Relaxed structures from a DFT study of interstitial B at the perfect 60° dislocation in Si (Fd-3m)

They can include metastable forms and reference structures, such as a clean host or a free molecule. Learned potentials proposed many of the starting structures, and made any amorphous part.

The defect in the dipole's cell (BSi576, net moment 1 μB), relaxed in r2SCAN:
577
Lattice="18.2425 -18.9558 -1.0481 21.6862 18.9558 0.6063 0 0 15.3992" pbc="T T T"
Si 23.953 -0.4 -0.22
Si 26.181 0.336 -0.232
Si 17.63 -2.759 -0.06
Si 19.822 -16.193 0.009
Si 22.107 -15.397 0.023
Si 15.48 -3.597 0.007
Si 22.113 -3.553 -0.026
Si 24.327 -2.748 -0.002
Si 15.479 -15.419 0.062
Si 15.637 -13.072 0.131
Si 22.273 -13.029 0.072
Si 24.546 -12.268 0.114
Si 17.843 -12.242 0.087
Si 17.891 -9.883 0.106
Si 24.593 -9.874 0.114
Si 20.103 -9.078 0.084
Si 13.499 -6.836 0.143
Si 20.054 -6.715 0.053
Si 26.847 -6.656 0.139
Si 15.641 -5.95 0.087
Si 22.267 -5.919 0.055
Si 11.299 -3.183 0.141
Si 13.537 -9.155 0.172
Si 26.847 -9.077 0.176
Si 29.107 -5.802 0.24
Si 29.124 -3.377 0.211
Si 11.337 -9.892 0.336
Si 10.894 -0.934 0.329
Si 31.535 -2.631 0.396
Si 9.128 -6.149 0.475
Si 38.799 -0.416 0.515
Si 32.304 -0.333 0.529
Si 6.915 -6.796 0.591
Si 9.145 -3.862 0.583
Si 34.555 0.41 0.564
Si 34.946 2.747 0.724
Si 4.992 -2.743 0.753
Si 30.8 3.815 0.918
Si 33.02 6.755 0.878
Si 5.436 -0.407 0.969
Si 7.711 0.312 1.038
Si 1.147 0.421 0.973
Si 30.806 6.106 0.995
Si 8.399 2.623 1.134
Si 28.6 9.85 1.12
Si 28.678 3.036 1.288
Si 10.839 3.292 1.341
Si 10.838 5.746 1.298
Si 24.309 5.902 1.338
Si 26.456 6.768 1.268
Si 13.085 9.062 1.323
Si 26.407 9.099 1.266
Si 24.301 13.074 1.339
Si 24.472 3.534 1.394
Si 17.673 5.915 1.423
Si 13.09 6.637 1.36
Si 19.884 6.714 1.412
Si 19.834 9.078 1.391
Si 15.34 9.866 1.376
Si 22.045 9.885 1.357
Si 22.095 12.245 1.388
Si 15.388 12.261 1.384
Si 17.661 13.028 1.416
Si 24.458 15.426 1.415
Si 15.62 2.727 1.488
Si 22.313 2.738 1.509
Si 17.828 3.55 1.499
Si 17.831 15.396 1.472
Si 20.116 16.199 1.476
Si 29.151 0.796 1.616
Si 13.976 -0.456 1.673
Si 20.577 -0.41 1.7
Si 16.115 0.391 1.658
Si 22.771 0.401 1.688
Si 18.756 -15.393 1.946
Si 18.76 -3.563 1.883
Si 14.378 -2.807 1.926
Si 20.945 -2.759 1.873
Si 27.184 -0.341 1.888
Si 16.519 -16.23 1.968
Si 18.928 -13.033 2.002
Si 21.167 -12.234 1.998
Si 21.219 -9.867 2.009
Si 16.8 -9.09 2.037
Si 23.456 -9.08 2.028
Si 16.742 -6.738 2.013
Si 23.42 -6.701 1.995
Si 18.926 -5.922 1.97
Si 25.655 -5.893 2.039
Si 12.367 -3.908 2.045
Si 25.55 -3.512 1.963
Si 14.587 -12.251 2.068
Si 14.617 -9.917 2.095
Si 27.974 -9.922 2.121
Si 12.437 -6.19 2.121
Si 27.8 -2.652 2.058
Si 30.24 -6.646 2.175
Si 10.237 -9.166 2.298
Si 32.523 -5.886 2.266
Si 32.654 -3.5 2.308
Si 10.231 -6.865 2.361
Si 34.999 -2.758 2.366
Si 31.339 0.692 2.429
Si 5.867 -5.967 2.538
Si 8.127 -2.952 2.543
Si 35.544 -0.434 2.474
Si 37.796 0.384 2.471
Si 5.94 -3.638 2.642
Si 33.994 3.631 2.683
Si 10.847 -0.899 2.773
Si 31.801 2.956 2.789
Si 34.07 5.957 2.777
Si 2.19 -0.388 2.899
Si 4.479 0.411 2.937
Si 8.569 -0.669 2.957
Si 4.952 2.748 2.995
Si 29.714 6.824 2.961
Si 29.697 9.127 3.023
Si 7.298 3.468 3.061
Si 7.418 5.859 3.096
Si 27.55 6.031 3.195
Si 9.707 6.6 3.202
Si 11.967 9.888 3.242
Si 25.316 9.92 3.185
Si 25.348 12.252 3.238
Si 12.145 2.626 3.319
Si 27.648 3.703 3.286
Si 14.28 5.88 3.304
Si 21.008 5.918 3.335
Si 16.513 6.696 3.334
Si 23.196 6.718 3.263
Si 16.478 9.076 3.307
Si 23.14 9.077 3.262
Si 18.715 9.867 3.315
Si 18.77 12.236 3.335
Si 21.008 13.044 3.319
Si 18.991 2.75 3.441
Si 25.554 2.789 3.363
Si 14.39 3.497 3.376
Si 21.174 3.559 3.413
Si 21.188 15.403 3.388
Si 23.432 16.232 3.366
Si 12.689 0.307 3.5
Si 17.234 -0.419 3.618
Si 19.403 0.404 3.598
Si 23.888 -0.401 3.688
Si 26.033 0.481 3.724
Si 22.109 -3.555 3.822
Si 17.638 -2.762 3.796
Si 24.323 -2.744 3.849
Si 19.821 -16.191 3.862
Si 15.482 -15.427 3.911
Si 22.104 -15.39 3.873
Si 22.271 -13.024 3.923
Si 17.845 -12.246 3.938
Si 20.102 -9.081 3.933
Si 20.05 -6.717 3.902
Si 15.644 -5.952 3.943
Si 22.263 -5.922 3.905
Si 15.491 -3.597 3.852
Si 11.224 -2.998 3.855
Si 15.636 -13.072 3.975
Si 24.544 -12.263 3.963
Si 17.891 -9.886 3.956
Si 24.593 -9.87 3.963
Si 26.849 -9.075 4.027
Si 13.515 -6.868 4.048
Si 26.843 -6.65 3.988
Si 29.096 -3.325 4.033
Si 13.547 -9.178 4.053
Si 29.099 -5.772 4.063
Si 11.341 -9.899 4.192
Si 31.532 -2.654 4.227
Si 9.139 -6.096 4.314
Si 32.173 -0.338 4.326
Si 6.924 -6.753 4.435
Si 9.138 -3.797 4.409
Si 38.822 -0.427 4.384
Si 34.477 0.402 4.379
Si 5.018 -2.746 4.616
Si 34.947 2.738 4.577
Si 33.02 6.749 4.734
Si 1.144 0.423 4.826
Si 30.813 3.795 4.771
Si 5.536 -0.42 4.858
Si 30.805 6.092 4.851
Si 7.881 0.291 4.975
Si 8.432 2.628 4.995
Si 28.6 9.895 4.968
Si 26.421 6.86 5.078
Si 26.394 9.172 5.095
Si 10.856 3.299 5.201
Si 10.846 5.75 5.155
Si 24.287 5.959 5.195
Si 13.097 6.634 5.217
Si 13.091 9.055 5.183
Si 19.831 9.081 5.236
Si 15.345 9.859 5.231
Si 22.039 9.898 5.186
Si 15.397 12.249 5.241
Si 22.094 12.255 5.228
Si 24.308 13.073 5.185
Si 15.602 2.728 5.332
Si 28.718 2.98 5.25
Si 17.813 3.546 5.341
Si 24.433 3.604 5.259
Si 17.665 5.914 5.268
Si 19.876 6.715 5.254
Si 17.669 13.018 5.271
Si 17.842 15.383 5.328
Si 24.473 15.426 5.271
Si 20.122 16.189 5.331
Si 22.29 2.76 5.353
Si 13.846 -0.499 5.492
Si 16.012 0.381 5.486
Si 22.684 0.416 5.541
Si 20.53 -0.411 5.553
Si 18.761 -3.568 5.736
Si 20.942 -2.756 5.723
Si 27.251 -0.318 5.67
Si 16.518 -16.229 5.823
Si 18.757 -15.397 5.802
Si 23.417 -6.7 5.846
Si 18.931 -5.926 5.823
Si 12.295 -3.734 5.809
Si 25.54 -3.504 5.812
Si 14.382 -2.807 5.764
Si 18.927 -13.036 5.857
Si 14.597 -12.271 5.924
Si 21.166 -12.235 5.853
Si 21.217 -9.867 5.862
Si 16.803 -9.091 5.889
Si 23.456 -9.08 5.881
Si 16.748 -6.737 5.865
Si 12.39 -6.059 5.937
Si 25.653 -5.887 5.89
Si 27.788 -2.637 5.895
Si 14.631 -9.946 5.955
Si 27.975 -9.913 5.973
Si 30.231 -6.611 6.018
Si 10.242 -9.139 6.139
Si 32.524 -5.879 6.112
Si 10.224 -6.837 6.202
Si 32.65 -3.493 6.158
Si 34.996 -2.759 6.21
Si 35.502 -0.427 6.297
Si 37.776 0.387 6.311
Si 31.383 0.658 6.273
Si 5.885 -5.952 6.399
Si 8.19 -2.947 6.418
Si 29.097 0.899 6.372
Si 5.986 -3.622 6.509
Si 34.006 3.628 6.539
Si 31.818 2.947 6.637
Si 34.076 5.955 6.628
Si 2.174 -0.392 6.737
Si 4.443 0.419 6.75
Si 4.951 2.752 6.839
Si 29.707 6.86 6.795
Si 8.774 -0.723 6.915
Si 7.299 3.483 6.903
Si 7.418 5.87 6.943
Si 29.702 9.159 6.863
Si 27.568 3.907 7.044
Si 27.498 6.19 7.004
Si 25.314 9.942 7.041
Si 9.707 6.608 7.052
Si 23.16 6.79 7.093
Si 23.124 9.13 7.105
Si 11.963 9.908 7.088
Si 25.359 12.271 7.092
Si 12.152 2.596 7.181
Si 25.545 2.827 7.18
Si 14.392 3.486 7.235
Si 14.282 5.871 7.162
Si 20.995 5.932 7.183
Si 16.516 6.69 7.189
Si 16.48 9.07 7.163
Si 18.718 9.862 7.169
Si 18.772 12.229 7.191
Si 21.011 13.03 7.175
Si 21.185 15.391 7.243
Si 23.423 16.225 7.213
Si 18.969 2.756 7.285
Si 21.145 3.569 7.255
Si 17.205 -0.417 7.441
Si 12.758 0.282 7.425
Si 19.372 0.409 7.439
Si 23.809 -0.393 7.5
Si 25.939 0.47 7.452
Si 17.629 -2.756 7.641
Si 19.825 -16.196 7.717
Si 22.11 -15.397 7.727
Si 15.48 -3.594 7.709
Si 22.106 -3.551 7.672
Si 24.313 -2.728 7.695
Si 15.483 -15.43 7.771
Si 15.635 -13.079 7.836
Si 22.275 -13.028 7.775
Si 24.548 -12.264 7.817
Si 17.841 -12.246 7.791
Si 17.89 -9.886 7.809
Si 24.595 -9.868 7.816
Si 20.101 -9.08 7.786
Si 13.502 -6.829 7.844
Si 20.05 -6.716 7.756
Si 26.844 -6.639 7.839
Si 15.644 -5.946 7.789
Si 22.262 -5.917 7.757
Si 11.303 -3.176 7.842
Si 13.542 -9.146 7.872
Si 26.851 -9.067 7.878
Si 29.094 -5.744 7.917
Si 29.089 -3.283 7.889
Si 11.343 -9.875 8.036
Si 10.897 -0.927 8.03
Si 31.537 -2.638 8.076
Si 9.132 -6.137 8.178
Si 38.804 -0.422 8.237
Si 32.223 -0.334 8.188
Si 34.501 0.396 8.242
Si 6.917 -6.777 8.296
Si 9.147 -3.852 8.285
Si 34.95 2.731 8.431
Si 4.994 -2.744 8.454
Si 30.793 3.857 8.582
Si 33.026 6.776 8.573
Si 5.44 -0.408 8.671
Si 7.714 0.312 8.739
Si 1.153 0.415 8.685
Si 30.809 6.141 8.683
Si 29.036 0.956 8.829
Si 8.401 2.623 8.835
Si 28.598 9.874 8.827
Si 26.4 6.884 8.947
Si 28.62 3.209 8.956
Si 10.842 3.293 9.042
Si 24.357 3.714 9.003
Si 10.841 5.747 9
Si 24.246 6.037 9.009
Si 13.086 9.067 9.03
Si 26.383 9.187 8.96
Si 24.305 13.069 9.042
Si 17.673 5.918 9.126
Si 13.093 6.639 9.064
Si 19.882 6.719 9.113
Si 19.834 9.081 9.093
Si 15.344 9.864 9.082
Si 22.044 9.89 9.059
Si 22.096 12.247 9.091
Si 15.392 12.257 9.093
Si 17.666 13.022 9.122
Si 24.461 15.421 9.118
Si 15.62 2.728 9.192
Si 22.265 2.77 9.19
Si 17.825 3.553 9.202
Si 17.834 15.39 9.183
Si 20.12 16.191 9.184
Si 13.977 -0.454 9.377
Si 20.514 -0.403 9.406
Si 27.166 -0.26 9.378
Si 16.115 0.392 9.365
Si 22.679 0.426 9.398
Si 18.761 -3.562 9.585
Si 14.38 -2.804 9.629
Si 20.945 -2.747 9.575
Si 16.516 -16.233 9.679
Si 18.755 -15.394 9.651
Si 18.929 -13.033 9.705
Si 21.168 -12.23 9.7
Si 21.222 -9.861 9.71
Si 16.793 -9.095 9.739
Si 23.46 -9.069 9.73
Si 16.74 -6.741 9.715
Si 23.425 -6.687 9.695
Si 18.925 -5.922 9.673
Si 25.659 -5.866 9.74
Si 12.368 -3.904 9.747
Si 25.547 -3.476 9.658
Si 14.57 -12.262 9.768
Si 14.608 -9.926 9.795
Si 27.975 -9.914 9.821
Si 12.439 -6.186 9.822
Si 27.775 -2.569 9.754
Si 30.223 -6.598 9.871
Si 10.24 -9.154 9.998
Si 32.516 -5.871 9.965
Si 32.631 -3.483 10.017
Si 31.14 0.698 9.991
Si 10.234 -6.856 10.064
Si 34.98 -2.755 10.067
Si 5.867 -5.963 10.247
Si 8.128 -2.949 10.246
Si 35.481 -0.423 10.174
Si 37.758 0.386 10.174
Si 5.941 -3.636 10.347
Si 31.751 2.914 10.432
Si 33.953 3.61 10.368
Si 10.849 -0.897 10.476
Si 34.048 5.938 10.469
Si 2.198 -0.394 10.606
Si 4.484 0.409 10.64
Si 8.571 -0.668 10.659
Si 4.956 2.747 10.698
Si 29.716 6.842 10.654
Si 29.705 9.142 10.726
Si 7.301 3.47 10.763
Si 7.421 5.862 10.797
Si 25.439 3.018 10.909
Si 27.554 3.896 10.897
Si 27.51 6.181 10.854
Si 9.709 6.605 10.902
Si 11.96 9.917 10.937
Si 25.311 9.933 10.913
Si 12.148 2.626 11.023
Si 14.284 5.879 11.007
Si 21.001 5.928 11.044
Si 16.518 6.696 11.041
Si 23.182 6.745 10.988
Si 16.481 9.075 11.014
Si 23.133 9.096 10.979
Si 18.719 9.865 11.022
Si 18.773 12.233 11.043
Si 25.347 12.261 10.954
Si 21.013 13.035 11.03
Si 25.87 0.75 11.051
Si 18.988 2.753 11.148
Si 14.394 3.496 11.082
Si 21.168 3.571 11.121
Si 21.191 15.395 11.097
Si 23.436 16.224 11.072
Si 12.691 0.308 11.204
Si 17.228 -0.422 11.332
Si 19.393 0.407 11.322
Si 23.866 -0.366 11.352
Si 22.131 -3.526 11.524
Si 17.635 -2.767 11.499
Si 19.823 -16.19 11.562
Si 15.457 -15.426 11.609
Si 22.105 -15.388 11.573
Si 22.273 -13.022 11.622
Si 17.839 -12.244 11.637
Si 20.106 -9.072 11.633
Si 20.061 -6.705 11.602
Si 15.634 -5.965 11.644
Si 22.276 -5.9 11.606
Si 15.488 -3.606 11.554
Si 11.224 -2.998 11.556
Si 24.354 -2.703 11.558
Si 15.628 -13.073 11.673
Si 24.546 -12.258 11.662
Si 17.892 -9.883 11.656
Si 24.596 -9.865 11.662
Si 26.85 -9.066 11.725
Si 13.503 -6.89 11.748
Si 26.845 -6.638 11.686
Si 13.522 -9.207 11.752
Si 29.083 -5.729 11.77
Si 29.06 -3.261 11.772
Si 11.311 -9.947 11.887
Si 31.49 -2.63 11.929
Si 9.138 -6.096 12.017
Si 32.008 -0.292 11.975
Si 6.925 -6.758 12.14
Si 9.138 -3.797 12.111
Si 38.806 -0.424 12.077
Si 34.369 0.42 12.062
Si 5.018 -2.745 12.32
Si 34.912 2.739 12.269
Si 30.711 3.639 12.429
Si 32.965 6.686 12.425
Si 1.135 0.425 12.521
Si 30.743 5.975 12.53
Si 5.541 -0.42 12.561
Si 7.884 0.291 12.676
Si 27.448 0.791 12.719
Si 8.434 2.629 12.696
Si 28.603 9.888 12.675
Si 28.522 2.901 12.752
Si 26.431 6.849 12.818
Si 26.398 9.163 12.821
Si 10.856 3.301 12.901
Si 10.847 5.751 12.853
Si 24.295 5.952 12.909
Si 13.096 6.64 12.912
Si 13.087 9.066 12.875
Si 19.834 9.077 12.946
Si 15.342 9.867 12.931
Si 22.046 9.886 12.915
Si 22.098 12.246 12.944
Si 15.389 12.261 12.942
Si 24.309 13.067 12.903
Si 15.609 2.726 13.038
Si 24.451 3.597 12.963
Si 17.67 5.912 12.977
Si 19.883 6.712 12.97
Si 17.663 13.023 12.971
Si 17.83 15.389 13.029
Si 24.476 15.422 12.981
Si 20.114 16.192 13.03
Si 22.303 2.767 13.057
Si 17.824 3.544 13.054
Si 13.845 -0.504 13.197
Si 16.011 0.378 13.197
Si 20.571 -0.405 13.262
Si 22.738 0.429 13.258
Si 18.768 -3.565 13.436
Si 20.952 -2.752 13.426
Si 16.508 -16.224 13.514
Si 18.75 -15.392 13.495
Si 21.168 -12.23 13.549
Si 23.433 -6.685 13.544
Si 18.933 -5.924 13.521
Si 12.293 -3.744 13.509
Si 25.583 -3.474 13.522
Si 14.378 -2.813 13.464
Si 18.927 -13.032 13.552
Si 14.58 -12.279 13.619
Si 21.223 -9.86 13.559
Si 16.797 -9.094 13.587
Si 23.462 -9.069 13.579
Si 16.748 -6.739 13.563
Si 12.385 -6.071 13.636
Si 25.67 -5.865 13.589
Si 14.624 -9.953 13.652
Si 27.975 -9.913 13.669
Si 30.226 -6.611 13.711
Si 27.828 -2.583 13.713
Si 10.235 -9.163 13.836
Si 32.512 -5.861 13.809
Si 10.22 -6.856 13.899
Si 32.633 -3.467 13.858
Si 34.979 -2.744 13.907
B 27.695 -0.594 13.996
Si 35.46 -0.409 13.97
Si 37.748 0.395 13.993
Si 31.371 0.644 14.035
Si 5.884 -5.957 14.101
Si 8.188 -2.95 14.119
Si 5.985 -3.627 14.211
Si 33.955 3.612 14.228
Si 31.751 2.929 14.345
Si 34.056 5.937 14.323
Si 2.172 -0.388 14.43
Si 4.441 0.422 14.447
Si 4.952 2.753 14.537
Si 29.716 6.807 14.49
Si 8.771 -0.725 14.617
Si 7.299 3.484 14.601
Si 7.418 5.871 14.641
Si 29.7 9.116 14.558
Si 27.538 6.059 14.705
Si 9.707 6.609 14.749
Si 27.614 3.744 14.751
Si 23.197 6.735 14.838
Si 23.142 9.089 14.828
Si 11.962 9.911 14.78
Si 25.326 9.916 14.769
Si 25.363 12.253 14.807
Si 29.34 0.05 14.853
Si 12.15 2.594 14.88
Si 25.588 2.702 14.867
Si 14.39 3.486 14.933
Si 14.28 5.871 14.858
Si 21.013 5.919 14.895
Si 16.513 6.691 14.889
Si 16.477 9.071 14.86
Si 18.714 9.863 14.87
Si 18.768 12.231 14.889
Si 21.007 13.034 14.877
Si 21.182 15.393 14.94
Si 23.419 16.23 14.912
Si 18.996 2.75 14.996
Si 21.18 3.559 14.976
Si 17.225 -0.417 15.143
Si 12.753 0.279 15.124
Si 19.402 0.404 15.147
